Relaxed structures: WTeS on MoTeS

In the stack, the two sheets are strained by up to about 3% to share a cell.

The stack (Mo7S14Te14W7), relaxed in r2SCAN+rVV10:
42
Lattice="8.8679 0 0 -4.4339 7.6798 0 0 0 24.0396" pbc="T T F"
Te 3.8 0.731 6.999
Te 0.633 1.829 6.999
Te 6.334 2.926 6.999
Te 3.167 4.023 6.999
Te 0 5.12 6.999
Te -3.167 6.217 7
Te 2.534 7.314 7
Mo 0 0 8.891
Mo 5.7 1.097 8.889
Mo 2.534 2.195 8.89
Mo -0.633 3.29 8.889
Mo 5.068 4.389 8.89
Mo 1.901 5.486 8.89
Mo -1.268 6.583 8.89
S -0.003 5.118 10.349
S 3.8 0.732 10.363
S 0.638 1.829 10.358
S 6.335 2.922 10.361
S 3.168 4.027 10.358
S -3.168 6.215 10.363
S 2.53 7.317 10.361
S 5.378 0.902 13.666
S -0.329 2 13.671
S 2.843 3.092 13.671
S 6.01 4.195 13.667
S 0.313 5.292 13.678
S 3.478 6.384 13.667
S -2.222 7.485 13.665
W 0.31 0.17 15.142
W 3.478 1.266 15.144
W 6.644 2.365 15.145
W 0.943 3.461 15.145
W 4.11 4.558 15.145
W -1.591 5.656 15.144
W 1.578 6.753 15.145
Te 5.377 0.901 17.039
Te -0.323 1.999 17.039
Te 2.843 3.096 17.039
Te 6.011 4.193 17.039
Te 0.31 5.29 17.04
Te 3.477 6.387 17.039
Te -2.224 7.484 17.038
